Relaxed structures from a DFT study of the step O-H* + HfCl4 → O-HfCl3* + HCl on hydroxylated monoclinic HfO2(001), with 7.6 bridging OH per nm²

They can include metastable forms, forms that only their symmetry keeps from distorting, and reference structures, such as a clean host or a free molecule. Many lattices were held, and may come from another functional. Learned potentials proposed many of the starting structures, and made any amorphous part.

A slab (16 H, 32 Hf and 72 O atoms), relaxed in r2SCAN+rVV10 with the first 36 atoms held:
120
Lattice="10.179 0 0 0 10.3684 0 0 0 21" pbc="T T F"
H 8.379 7.145 4.75
H 3.292 1.962 4.75
H 8.381 1.962 4.751
H 3.289 7.146 4.75
O 3.831 1.323 5.223
O 8.92 1.323 5.223
O 3.829 6.508 5.222
O 8.919 6.507 5.222
H 0.565 0.193 5.391
H 5.654 0.192 5.391
H 0.564 5.377 5.39
H 5.653 5.374 5.393
O 4.339 3.886 5.525
O 9.429 3.885 5.525
O 4.34 9.069 5.524
O 9.429 9.069 5.524
O 1.188 0.791 5.85
O 6.277 0.791 5.849
O 1.187 5.975 5.849
O 6.276 5.973 5.85
Hf 2.993 4.966 6.441
Hf 8.083 4.966 6.441
Hf 2.994 10.15 6.441
Hf 8.083 10.15 6.441
Hf 5.069 2.405 6.675
Hf 10.159 2.406 6.674
Hf 5.069 7.59 6.674
Hf 10.158 7.59 6.674
O 1.733 3.438 6.968
O 6.823 3.437 6.968
O 1.733 8.621 6.968
O 6.823 8.621 6.968
O 3.591 1.225 7.779
O 8.681 1.225 7.779
O 3.591 6.409 7.778
O 8.681 6.409 7.778
O 4.033 3.887 8.058
O 9.123 3.888 8.057
O 4.033 9.071 8.057
O 9.123 9.072 8.057
O 0.813 1.644 8.579
O 5.901 1.645 8.58
O 0.814 6.827 8.579
O 5.902 6.828 8.579
Hf 2.463 2.772 8.947
Hf 7.553 2.771 8.946
Hf 2.463 7.956 8.946
Hf 7.552 7.956 8.946
Hf 4.696 0.217 9.402
Hf 9.786 0.217 9.402
Hf 4.697 5.402 9.402
Hf 9.786 5.401 9.402
O 1.296 4.26 9.69
O 6.386 4.26 9.69
O 1.295 9.443 9.691
O 6.385 9.444 9.69
O 3.127 1.326 10.344
O 8.216 1.326 10.344
O 3.126 6.51 10.344
O 8.216 6.511 10.344
O 3.619 3.838 10.616
O 8.708 3.837 10.616
O 3.619 9.022 10.616
O 8.709 9.022 10.616
O 0.358 0.902 11.276
O 5.447 0.902 11.276
O 0.357 6.086 11.277
O 5.447 6.085 11.276
Hf 2.052 4.947 11.559
Hf 7.142 4.948 11.559
Hf 2.053 10.132 11.559
Hf 7.142 10.132 11.559
Hf 4.281 2.398 12.016
Hf 9.37 2.398 12.016
Hf 4.281 7.582 12.015
Hf 9.37 7.583 12.016
O 0.856 3.506 12.367
O 5.946 3.505 12.366
O 0.857 8.689 12.366
O 5.945 8.692 12.367
O 2.705 1.28 12.912
O 7.795 1.28 12.912
O 2.705 6.464 12.912
O 7.795 6.464 12.912
O 3.167 3.946 13.175
O 8.256 3.946 13.175
O 3.167 9.13 13.175
O 8.256 9.13 13.175
O 4.993 1.758 14.007
O 10.082 1.759 14.008
O 4.992 6.944 14.008
O 10.082 6.943 14.007
Hf 1.672 2.763 14.279
Hf 6.761 2.763 14.279
Hf 1.672 7.948 14.279
Hf 6.761 7.947 14.278
Hf 3.739 0.215 14.529
Hf 8.828 0.215 14.529
Hf 3.739 5.4 14.529
Hf 8.829 5.399 14.529
O 0.474 4.399 15.072
O 5.564 4.399 15.072
O 0.474 9.583 15.072
O 5.564 9.584 15.071
O 2.388 1.294 15.457
O 7.48 1.296 15.458
H 1.095 5.009 15.524
H 6.185 5.009 15.524
O 2.389 6.479 15.457
O 7.479 6.479 15.457
H 1.095 10.192 15.525
H 6.185 10.193 15.522
O 2.91 3.85 15.728
O 8 3.849 15.728
O 2.91 9.034 15.728
O 8 9.033 15.728
H 3.437 3.201 16.202
H 8.527 3.2 16.202
H 3.437 8.385 16.202
H 8.527 8.384 16.201

A slab (16 H, 32 Hf and 72 O atoms), relaxed in rev-vdW-DF2 with the first 36 atoms held:
120
Lattice="10.179 0 0 0 10.3684 0 0 0 21" pbc="T T F"
H 8.379 7.145 4.75
H 3.292 1.962 4.75
H 8.381 1.962 4.751
H 3.289 7.146 4.75
O 3.831 1.323 5.223
O 8.92 1.323 5.223
O 3.829 6.508 5.222
O 8.919 6.507 5.222
H 0.565 0.193 5.391
H 5.654 0.192 5.391
H 0.564 5.377 5.39
H 5.653 5.374 5.393
O 4.339 3.886 5.525
O 9.429 3.885 5.525
O 4.34 9.069 5.524
O 9.429 9.069 5.524
O 1.188 0.791 5.85
O 6.277 0.791 5.849
O 1.187 5.975 5.849
O 6.276 5.973 5.85
Hf 2.993 4.966 6.441
Hf 8.083 4.966 6.441
Hf 2.994 10.15 6.441
Hf 8.083 10.15 6.441
Hf 5.069 2.405 6.675
Hf 10.159 2.406 6.674
Hf 5.069 7.59 6.674
Hf 10.158 7.59 6.674
O 1.733 3.438 6.968
O 6.823 3.437 6.968
O 1.733 8.621 6.968
O 6.823 8.621 6.968
O 3.591 1.225 7.779
O 8.681 1.225 7.779
O 3.591 6.409 7.778
O 8.681 6.409 7.778
O 4.04 3.888 8.072
O 9.13 3.888 8.072
O 4.04 9.072 8.071
O 9.13 9.072 8.071
O 0.817 1.639 8.592
O 5.906 1.64 8.593
O 0.817 6.824 8.592
O 5.906 6.824 8.592
Hf 2.467 2.773 8.966
Hf 7.557 2.772 8.966
Hf 2.467 7.957 8.965
Hf 7.556 7.957 8.965
Hf 4.698 0.219 9.424
Hf 9.788 0.219 9.424
Hf 4.698 5.403 9.424
Hf 9.788 5.404 9.424
O 1.297 4.254 9.724
O 6.387 4.254 9.723
O 1.297 9.438 9.723
O 6.387 9.438 9.723
O 3.125 1.327 10.372
O 8.214 1.327 10.372
O 3.125 6.511 10.372
O 8.214 6.511 10.372
O 3.629 3.837 10.653
O 8.719 3.836 10.653
O 3.629 9.021 10.653
O 8.718 9.021 10.653
O 0.364 0.906 11.31
O 5.453 0.906 11.31
O 0.364 6.091 11.31
O 5.453 6.09 11.31
Hf 2.059 4.946 11.603
Hf 7.149 4.946 11.603
Hf 2.06 10.13 11.603
Hf 7.149 10.13 11.603
Hf 4.285 2.396 12.062
Hf 9.375 2.396 12.062
Hf 4.285 7.58 12.062
Hf 9.375 7.581 12.062
O 0.86 3.512 12.425
O 5.949 3.512 12.425
O 0.86 8.696 12.425
O 5.95 8.695 12.424
O 2.707 1.28 12.968
O 7.796 1.28 12.968
O 2.707 6.464 12.967
O 7.797 6.464 12.967
O 3.178 3.946 13.232
O 8.267 3.946 13.232
O 3.178 9.13 13.232
O 8.267 9.13 13.232
O 4.998 1.759 14.069
O 10.088 1.758 14.069
O 4.998 6.943 14.069
O 10.088 6.943 14.069
Hf 1.681 2.763 14.347
Hf 6.77 2.763 14.347
Hf 1.681 7.947 14.347
Hf 6.77 7.947 14.347
Hf 3.753 0.207 14.598
Hf 8.843 0.207 14.598
Hf 3.753 5.391 14.598
Hf 8.843 5.391 14.597
O 0.497 4.407 15.152
O 5.587 4.407 15.151
O 0.497 9.592 15.151
O 5.587 9.591 15.151
O 2.383 1.276 15.532
O 7.472 1.277 15.532
O 2.384 6.461 15.532
O 7.473 6.461 15.531
H 1.13 5.042 15.584
H 6.219 5.042 15.585
H 1.129 10.226 15.586
H 6.219 10.226 15.585
O 2.94 3.83 15.803
O 8.03 3.83 15.803
O 2.94 9.015 15.803
O 8.03 9.014 15.803
H 3.467 3.182 16.297
H 8.555 3.182 16.298
H 3.466 8.366 16.297
H 8.556 8.366 16.297

A slab (16 H, 32 Hf and 72 O atoms), relaxed in PBEsol with the first 36 atoms held:
120
Lattice="10.179 0 0 0 10.3684 0 0 0 21" pbc="T T F"
H 8.379 7.145 4.75
H 3.292 1.962 4.75
H 8.381 1.962 4.751
H 3.289 7.146 4.75
O 3.831 1.323 5.223
O 8.92 1.323 5.223
O 3.829 6.508 5.222
O 8.919 6.507 5.222
H 0.565 0.193 5.391
H 5.654 0.192 5.391
H 0.564 5.377 5.39
H 5.653 5.374 5.393
O 4.339 3.886 5.525
O 9.429 3.885 5.525
O 4.34 9.069 5.524
O 9.429 9.069 5.524
O 1.188 0.791 5.85
O 6.277 0.791 5.849
O 1.187 5.975 5.849
O 6.276 5.973 5.85
Hf 2.993 4.966 6.441
Hf 8.083 4.966 6.441
Hf 2.994 10.15 6.441
Hf 8.083 10.15 6.441
Hf 5.069 2.405 6.675
Hf 10.159 2.406 6.674
Hf 5.069 7.59 6.674
Hf 10.158 7.59 6.674
O 1.733 3.438 6.968
O 6.823 3.437 6.968
O 1.733 8.621 6.968
O 6.823 8.621 6.968
O 3.591 1.225 7.779
O 8.681 1.225 7.779
O 3.591 6.409 7.778
O 8.681 6.409 7.778
O 4.031 3.892 8.054
O 9.12 3.892 8.054
O 4.031 9.076 8.054
O 9.12 9.076 8.054
O 0.805 1.657 8.584
O 5.896 1.654 8.582
O 0.806 6.839 8.582
O 5.896 6.838 8.582
Hf 2.46 2.782 8.944
Hf 7.549 2.782 8.944
Hf 2.46 7.966 8.944
Hf 7.549 7.966 8.944
Hf 4.687 0.226 9.4
Hf 9.777 0.226 9.4
Hf 4.687 5.41 9.4
Hf 9.777 5.41 9.4
O 1.288 4.269 9.683
O 6.377 4.268 9.684
O 1.288 9.453 9.683
O 6.378 9.454 9.683
O 3.116 1.33 10.344
O 8.206 1.33 10.344
O 3.116 6.515 10.343
O 8.206 6.515 10.343
O 3.606 3.837 10.609
O 8.696 3.837 10.609
O 3.606 9.021 10.609
O 8.696 9.021 10.609
O 0.341 0.896 11.279
O 5.43 0.895 11.28
O 0.341 6.08 11.279
O 5.43 6.079 11.28
Hf 2.039 4.944 11.554
Hf 7.129 4.944 11.554
Hf 2.039 10.128 11.554
Hf 7.129 10.128 11.554
Hf 4.26 2.393 12.012
Hf 9.349 2.393 12.012
Hf 4.26 7.578 12.012
Hf 9.349 7.577 12.012
O 0.842 3.497 12.355
O 5.933 3.494 12.353
O 0.842 8.68 12.354
O 5.933 8.678 12.353
O 2.684 1.281 12.909
O 7.774 1.281 12.909
O 2.684 6.465 12.909
O 7.774 6.466 12.909
O 3.146 3.952 13.163
O 8.236 3.952 13.164
O 3.146 9.136 13.164
O 8.236 9.136 13.164
O 4.959 1.778 14.013
O 10.047 1.779 14.014
O 4.959 6.961 14.012
O 10.047 6.964 14.014
Hf 1.645 2.775 14.27
Hf 6.734 2.775 14.27
Hf 1.645 7.959 14.27
Hf 6.734 7.959 14.27
Hf 3.715 0.218 14.521
Hf 8.804 0.218 14.52
Hf 3.715 5.402 14.521
Hf 8.804 5.402 14.52
O 0.468 4.432 15.047
O 5.557 4.432 15.047
O 0.467 9.616 15.047
O 5.557 9.616 15.047
O 2.339 1.281 15.448
O 7.428 1.281 15.448
H 1.111 5.091 15.442
H 6.201 5.09 15.442
O 2.34 6.465 15.448
O 7.429 6.465 15.448
H 1.111 10.274 15.442
H 6.2 10.274 15.443
O 2.896 3.842 15.71
O 7.986 3.842 15.71
O 2.897 9.025 15.71
O 7.987 9.025 15.71
H 3.421 3.177 16.187
H 8.511 3.177 16.186
H 3.422 8.361 16.186
H 8.512 8.361 16.186

A slab (3 Cl, 15 H, 33 Hf and 72 O atoms), relaxed in r2SCAN+rVV10 with the first 36 atoms held:
123
Lattice="10.179 0 0 0 10.3684 0 0 0 24" pbc="T T F"
H 3.292 1.962 4.75
H 8.381 1.962 4.751
H 3.289 7.146 4.75
H 8.379 7.145 4.75
O 3.831 1.323 5.223
O 8.92 1.324 5.223
O 3.829 6.508 5.222
O 8.919 6.507 5.222
H 0.565 0.193 5.391
H 5.654 0.192 5.391
H 0.564 5.377 5.39
H 5.653 5.374 5.393
O 4.339 3.886 5.525
O 9.429 3.885 5.525
O 4.34 9.07 5.524
O 9.429 9.07 5.524
O 1.188 0.791 5.85
O 6.277 0.791 5.849
O 1.187 5.975 5.849
O 6.276 5.973 5.85
Hf 2.993 4.966 6.441
Hf 8.083 4.966 6.441
Hf 2.994 10.15 6.441
Hf 8.083 10.15 6.441
Hf 5.069 2.406 6.675
Hf 10.158 2.406 6.674
Hf 5.069 7.59 6.674
Hf 10.158 7.59 6.674
O 1.733 3.438 6.968
O 6.823 3.437 6.968
O 1.733 8.621 6.968
O 6.823 8.621 6.968
O 3.591 1.225 7.779
O 8.681 1.225 7.779
O 3.592 6.409 7.778
O 8.681 6.409 7.778
O 4.033 3.886 8.06
O 9.123 3.887 8.064
O 4.035 9.07 8.053
O 9.123 9.071 8.054
O 0.812 1.65 8.578
O 5.905 1.643 8.576
O 0.81 6.831 8.585
O 5.904 6.825 8.574
Hf 2.459 2.777 8.949
Hf 7.553 2.77 8.949
Hf 2.464 7.957 8.945
Hf 7.552 7.955 8.942
Hf 4.695 0.217 9.398
Hf 9.787 0.219 9.397
Hf 4.698 5.401 9.399
Hf 9.792 5.399 9.41
O 1.301 4.264 9.698
O 6.389 4.259 9.693
O 1.299 9.449 9.681
O 6.379 9.437 9.689
O 3.125 1.33 10.344
O 8.218 1.328 10.34
O 3.131 6.51 10.341
O 8.216 6.514 10.351
O 3.622 3.842 10.625
O 8.709 3.841 10.637
O 3.618 9.022 10.607
O 8.704 9.029 10.604
O 0.359 0.9 11.27
O 5.445 0.905 11.263
O 0.354 6.078 11.29
O 5.46 6.091 11.263
Hf 7.136 4.941 11.564
Hf 2.067 4.953 11.584
Hf 2.054 10.131 11.554
Hf 7.141 10.142 11.552
Hf 4.268 2.392 12.01
Hf 9.386 2.392 12.025
Hf 4.274 7.57 12.007
Hf 9.36 7.591 11.996
O 0.85 8.683 12.341
O 0.876 3.501 12.37
O 5.958 3.485 12.354
O 5.939 8.701 12.383
O 2.703 1.281 12.912
O 7.804 1.271 12.901
O 2.725 6.472 12.908
O 7.784 6.458 12.931
O 8.265 3.932 13.221
O 3.194 3.959 13.209
O 3.161 9.133 13.156
O 8.245 9.128 13.16
O 5.002 1.698 13.966
O 10.098 1.751 13.996
O 5.006 6.923 13.969
O 10.041 6.957 13.977
Hf 6.739 7.951 14.241
Hf 1.702 2.752 14.292
Hf 6.694 2.756 14.27
Hf 1.663 7.933 14.259
Hf 3.731 0.185 14.534
Hf 8.839 0.22 14.517
Hf 8.891 5.394 14.483
Hf 3.77 5.396 14.623
O 0.468 4.397 15.034
O 5.608 4.35 15.063
O 0.476 9.585 15.05
O 5.566 9.563 15.068
H 1.109 5.075 15.398
O 2.207 6.382 15.371
O 2.37 1.247 15.453
O 7.544 1.353 15.454
O 7.443 6.383 15.503
H 1.105 10.205 15.482
H 6.176 10.13 15.579
O 2.919 3.805 15.736
O 2.927 8.954 15.679
O 8.004 8.972 15.657
O 8.03 3.89 15.848
H 8.517 3.187 16.297
H 3.416 8.37 16.269
H 3.379 3.269 16.392
H 8.339 8.508 16.428
Hf 6.507 5.035 16.823
Cl 4.599 6.494 17.126
Cl 5.622 3.067 17.886
Cl 8 5.725 18.548

A slab (3 Cl, 15 H, 33 Hf and 72 O atoms), relaxed in rev-vdW-DF2 with the first 36 atoms held:
123
Lattice="10.179 0 0 0 10.3684 0 0 0 24" pbc="T T F"
H 3.292 1.962 4.75
H 8.381 1.962 4.751
H 3.289 7.146 4.75
H 8.379 7.145 4.75
O 3.831 1.323 5.223
O 8.92 1.324 5.223
O 3.829 6.508 5.222
O 8.919 6.507 5.222
H 0.565 0.193 5.391
H 5.654 0.192 5.391
H 0.564 5.377 5.39
H 5.653 5.374 5.393
O 4.339 3.886 5.525
O 9.429 3.885 5.525
O 4.34 9.07 5.524
O 9.429 9.07 5.524
O 1.188 0.791 5.85
O 6.277 0.791 5.849
O 1.187 5.975 5.849
O 6.276 5.973 5.85
Hf 2.993 4.966 6.441
Hf 8.083 4.966 6.441
Hf 2.994 10.15 6.441
Hf 8.083 10.15 6.441
Hf 5.069 2.406 6.675
Hf 10.158 2.406 6.674
Hf 5.069 7.59 6.674
Hf 10.158 7.59 6.674
O 1.733 3.438 6.968
O 6.823 3.437 6.968
O 1.733 8.621 6.968
O 6.823 8.621 6.968
O 3.591 1.225 7.779
O 8.681 1.225 7.779
O 3.592 6.409 7.778
O 8.681 6.409 7.778
O 4.04 3.886 8.074
O 9.129 3.887 8.079
O 4.041 9.07 8.067
O 9.129 9.072 8.069
O 0.817 1.644 8.59
O 5.909 1.638 8.588
O 0.815 6.825 8.597
O 5.91 6.819 8.586
Hf 2.463 2.778 8.968
Hf 7.556 2.771 8.968
Hf 2.468 7.957 8.964
Hf 7.556 7.956 8.962
Hf 4.697 0.219 9.42
Hf 9.788 0.222 9.419
Hf 4.7 5.404 9.422
Hf 9.794 5.401 9.433
O 1.301 4.257 9.733
O 6.389 4.253 9.727
O 1.299 9.443 9.714
O 6.379 9.43 9.724
O 3.123 1.331 10.372
O 8.216 1.328 10.368
O 3.13 6.511 10.371
O 8.215 6.514 10.379
O 3.628 9.021 10.645
O 8.714 9.029 10.642
O 3.631 3.843 10.664
O 8.718 3.841 10.676
O 0.366 0.908 11.302
O 5.453 0.912 11.295
O 0.363 6.086 11.322
O 5.468 6.097 11.297
Hf 7.143 4.939 11.609
Hf 2.073 4.952 11.63
Hf 2.06 10.129 11.599
Hf 7.147 10.14 11.597
Hf 9.364 7.588 12.043
Hf 4.272 2.39 12.057
Hf 9.391 2.39 12.072
Hf 4.279 7.569 12.055
O 0.878 3.512 12.433
O 5.959 3.494 12.415
O 0.851 8.692 12.403
O 5.941 8.709 12.446
O 2.703 1.282 12.967
O 7.806 1.271 12.956
O 2.726 6.473 12.964
O 7.784 6.457 12.987
O 3.171 9.133 13.214
O 8.255 9.128 13.22
O 8.274 3.93 13.282
O 3.205 3.96 13.271
O 5.01 1.694 14.023
O 5.014 6.921 14.035
O 10.049 6.953 14.036
O 10.105 1.75 14.056
Hf 6.703 2.758 14.338
Hf 1.67 7.934 14.33
Hf 6.749 7.953 14.315
Hf 1.709 2.754 14.363
Hf 3.743 0.178 14.602
Hf 8.852 0.213 14.586
Hf 8.897 5.39 14.558
Hf 3.784 5.389 14.695
O 0.478 4.396 15.125
O 0.496 9.591 15.136
O 5.619 4.342 15.153
O 5.588 9.573 15.155
O 2.205 6.368 15.448
O 2.365 1.232 15.527
O 7.539 1.339 15.53
H 1.13 5.092 15.479
O 7.448 6.38 15.584
H 1.136 10.233 15.553
H 6.21 10.168 15.643
O 8.035 8.959 15.734
O 2.941 3.79 15.815
O 2.957 8.938 15.753
O 8.042 3.879 15.937
H 8.546 3.175 16.389
H 3.448 8.356 16.361
H 3.395 3.258 16.494
H 8.368 8.495 16.519
Hf 6.517 5.031 16.928
Cl 4.602 6.495 17.221
Cl 5.615 3.081 18.017
Cl 8.025 5.726 18.645

A slab (3 Cl, 15 H, 33 Hf and 72 O atoms), relaxed in PBEsol with the first 36 atoms held:
123
Lattice="10.179 0 0 0 10.3684 0 0 0 24" pbc="T T F"
H 3.292 1.962 4.75
H 8.381 1.962 4.751
H 3.289 7.146 4.75
H 8.379 7.145 4.75
O 3.831 1.323 5.223
O 8.92 1.324 5.223
O 3.829 6.508 5.222
O 8.919 6.507 5.222
H 0.565 0.193 5.391
H 5.654 0.192 5.391
H 0.564 5.377 5.39
H 5.653 5.374 5.393
O 4.339 3.886 5.525
O 9.429 3.885 5.525
O 4.34 9.07 5.524
O 9.429 9.07 5.524
O 1.188 0.791 5.85
O 6.277 0.791 5.849
O 1.187 5.975 5.849
O 6.276 5.973 5.85
Hf 2.993 4.966 6.441
Hf 8.083 4.966 6.441
Hf 2.994 10.15 6.441
Hf 8.083 10.15 6.441
Hf 5.069 2.406 6.675
Hf 10.158 2.406 6.674
Hf 5.069 7.59 6.674
Hf 10.158 7.59 6.674
O 1.733 3.438 6.968
O 6.823 3.437 6.968
O 1.733 8.621 6.968
O 6.823 8.621 6.968
O 3.591 1.225 7.779
O 8.681 1.225 7.779
O 3.592 6.409 7.778
O 8.681 6.409 7.778
O 4.032 9.073 8.049
O 4.031 3.89 8.056
O 9.12 3.892 8.062
O 9.12 9.075 8.051
O 0.805 1.66 8.581
O 5.898 1.653 8.578
O 0.804 6.841 8.587
O 5.899 6.834 8.576
Hf 2.456 2.788 8.947
Hf 7.549 2.781 8.947
Hf 2.461 7.967 8.943
Hf 7.549 7.965 8.94
Hf 4.686 0.225 9.395
Hf 9.777 0.228 9.395
Hf 4.689 5.41 9.398
Hf 9.783 5.408 9.409
O 1.293 4.274 9.692
O 6.379 4.267 9.69
O 6.37 9.445 9.683
O 1.29 9.458 9.673
O 3.114 1.334 10.343
O 8.207 1.333 10.339
O 3.121 6.514 10.342
O 8.205 6.517 10.352
O 3.608 3.842 10.618
O 8.695 3.842 10.633
O 3.606 9.022 10.6
O 8.691 9.029 10.599
O 0.34 0.894 11.273
O 5.43 0.901 11.264
O 0.338 6.072 11.292
O 5.445 6.086 11.266
Hf 2.039 10.127 11.547
Hf 7.128 10.138 11.547
Hf 2.053 4.949 11.579
Hf 7.123 4.937 11.563
Hf 4.245 2.385 12.006
Hf 9.365 2.388 12.021
Hf 4.255 7.566 12.004
Hf 9.338 7.583 11.994
O 5.94 3.478 12.345
O 0.836 8.671 12.328
O 0.863 3.491 12.355
O 5.926 8.693 12.374
O 2.681 1.282 12.908
O 7.781 1.271 12.899
O 2.707 6.473 12.91
O 7.759 6.458 12.933
O 3.139 9.137 13.144
O 8.241 3.936 13.218
O 3.171 3.964 13.199
O 8.226 9.133 13.154
O 4.973 1.704 13.965
O 10.066 1.773 13.995
O 4.979 6.938 13.973
O 10.007 6.971 13.976
Hf 1.629 7.949 14.25
Hf 6.717 7.961 14.237
Hf 1.674 2.768 14.284
Hf 6.662 2.771 14.261
Hf 3.701 0.185 14.525
Hf 8.82 0.229 14.506
Hf 8.863 5.398 14.488
Hf 3.736 5.407 14.615
O 0.454 4.428 15.008
O 5.569 4.354 15.045
O 0.475 9.626 15.019
O 5.552 9.587 15.056
H 1.119 5.154 15.325
O 2.311 1.229 15.438
O 2.143 6.369 15.36
H 1.127 10.298 15.391
O 7.516 1.361 15.453
O 7.411 6.389 15.512
H 6.19 10.209 15.494
O 8.004 8.973 15.628
O 2.898 3.799 15.718
O 2.918 8.941 15.661
O 7.992 3.896 15.855
H 3.425 8.338 16.239
H 8.425 3.122 16.27
H 3.376 3.286 16.397
H 8.21 8.595 16.497
Hf 6.459 5.042 16.813
Cl 4.527 6.48 17.09
Cl 5.545 3.089 17.871
Cl 7.849 5.746 18.602
